Relaxed surfaces of BiPt2Mg2Sb (R3m)

Miller indices refer to the conventional cell with roughly a = 4.5 Å, c = 22.0 Å. A slab's termination, or an adsorbate's site, needn't be the most stable one. Unless it was free, the lattice is the bulk crystal's, which may come from another functional.

A (0001) slab (1 Bi, 2 Mg, 2 Pt and 1 Sb atoms), relaxed in RPBE with the first 3 atoms held:
6
Lattice="4.5848 0 0 -2.2924 3.9705 0 0 0 20.0815" pbc="T T F"
Mg 0 0 6.23
Pt 2.292 1.324 6.935
Sb 0 2.647 7.805
Mg 2.292 1.324 9.708
Pt 0 2.647 10.499
Bi 0 0 11.659

A (0001) slab (1 Bi, 2 Mg, 2 Pt and 1 Sb atoms), relaxed in RPBE with the first 3 atoms held:
6
Lattice="4.5848 0 0 -2.2924 3.9705 0 0 0 20.0815" pbc="T T F"
Bi 0 0 5.91
Pt 0 2.647 7.024
Mg 2.292 1.324 7.921
Sb 0 2.647 9.796
Pt 2.292 1.324 10.607
Mg 0 0 11.34

A (0001) slab with H added as an adsorbate (3 Bi, 1 H, 6 Mg, 6 Pt and 3 Sb atoms), relaxed in RPBE with the first 9 atoms held:
19
Lattice="0 7.9411 0 -6.8772 3.9705 0 0 0 20.0815" pbc="T T F"
Bi 0 0 5.91
Bi -2.292 3.971 5.91
Bi -4.585 7.941 5.91
Pt -4.585 2.647 7.024
Pt 0 2.647 7.024
Pt -2.292 6.618 7.024
Mg -2.292 1.324 7.921
Mg -4.585 5.294 7.921
Mg 0 5.294 7.921
Sb -6.871 6.579 9.776
Sb -2.292 6.635 9.787
Sb -4.591 10.55 9.776
Pt -4.574 5.253 10.584
Pt -0.01 5.253 10.584
Pt -2.292 9.179 10.811
Mg -2.292 3.938 11.353
Mg -4.612 7.898 11.373
Mg -6.85 11.868 11.373
H -2.292 2.011 12.288

A (0001) slab with H added as an adsorbate (3 Bi, 1 H, 6 Mg, 6 Pt and 3 Sb atoms), relaxed in RPBE with the first 9 atoms held:
19
Lattice="0 7.9411 0 -6.8772 3.9705 0 0 0 20.0815" pbc="T T F"
Mg 0 0 6.23
Mg -2.292 3.971 6.23
Mg -4.585 7.941 6.23
Pt -2.292 1.324 6.935
Pt -4.585 5.294 6.935
Pt 0 5.294 6.935
Sb -4.585 2.647 7.805
Sb 0 2.647 7.805
Sb -2.292 6.618 7.805
Mg -2.335 1.348 9.726
Mg -4.585 5.246 9.726
Mg -6.836 9.289 9.726
Pt 0 2.647 10.474
Pt -2.293 6.617 10.474
Pt -4.586 2.648 10.627
Bi -0.097 0.056 11.656
Bi -2.198 4.025 11.655
Bi -4.585 7.832 11.655
H -4.596 2.653 12.224

A (0001) slab with CH3 added as an adsorbate (3 Bi, 1 C, 3 H, 6 Mg, 6 Pt and 3 Sb atoms), relaxed in RPBE with the first 9 atoms held:
22
Lattice="0 7.9411 0 -6.8772 3.9705 0 0 0 20.0815" pbc="T T F"
Mg 0 0 6.23
Mg -2.292 3.971 6.23
Mg -4.585 7.941 6.23
Pt -2.292 1.324 6.935
Pt -4.585 5.294 6.935
Pt 0 5.294 6.935
Sb -4.585 2.647 7.805
Sb 0 2.647 7.805
Sb -2.292 6.618 7.805
Mg -2.313 1.335 9.704
Mg -4.565 5.306 9.704
Mg 0 5.271 9.704
Pt -4.542 2.622 10.511
Pt 0 2.697 10.511
Pt -2.336 6.593 10.511
Bi 0 0 11.487
Bi -2.292 3.971 11.656
Bi -4.585 7.941 11.657
C 0 0 13.812
H -0.876 0.569 14.142
H -5.947 4.445 14.142
H -0.054 6.898 14.142

A (0001) slab with CH3 added as an adsorbate (3 Bi, 1 C, 3 H, 6 Mg, 6 Pt and 3 Sb atoms), relaxed in RPBE with the first 9 atoms held:
22
Lattice="0 7.9411 0 -6.8772 3.9705 0 0 0 20.0815" pbc="T T F"
Bi 0 0 5.91
Bi -2.292 3.971 5.91
Bi -4.585 7.941 5.91
Pt -4.585 2.647 7.024
Pt 0 2.647 7.024
Pt -2.292 6.618 7.024
Mg -2.292 1.324 7.921
Mg -4.585 5.294 7.921
Mg 0 5.294 7.921
Sb -4.616 2.681 9.773
Sb -6.836 6.594 9.783
Sb -2.338 6.628 9.772
Pt -2.32 1.351 10.573
Pt -0.038 5.304 10.573
Pt -4.654 5.335 10.885
Mg -2.297 3.973 11.315
Mg -0.071 7.926 11.329
Mg -4.608 8.011 11.329
C -3.844 4.872 12.909
H -3.76 3.798 13.173
H -2.891 5.37 13.178
H -4.582 5.274 13.615

A (0001) slab with CH3 added as an adsorbate (3 Bi, 1 C, 3 H, 6 Mg, 6 Pt and 3 Sb atoms), relaxed in RPBE with the first 9 atoms held:
22
Lattice="0 7.9411 0 -6.8772 3.9705 0 0 0 20.0815" pbc="T T F"
Bi 0 0 5.91
Bi -2.292 3.971 5.91
Bi -4.585 7.941 5.91
Pt -4.585 2.647 7.024
Pt 0 2.647 7.024
Pt -2.292 6.618 7.024
Mg -2.292 1.324 7.921
Mg -4.585 5.294 7.921
Mg 0 5.294 7.921
Sb -4.585 2.668 9.771
Sb -6.834 6.607 9.786
Sb -2.335 6.607 9.786
Pt -2.29 1.334 10.579
Pt -0.002 5.304 10.579
Pt -4.585 5.306 10.868
Mg -2.265 3.96 11.323
Mg -0.027 7.93 11.323
Mg -4.585 7.987 11.339
C -4.585 4.839 13.035
H -4.585 3.759 13.258
H -5.46 5.274 13.545
H -3.709 5.274 13.545
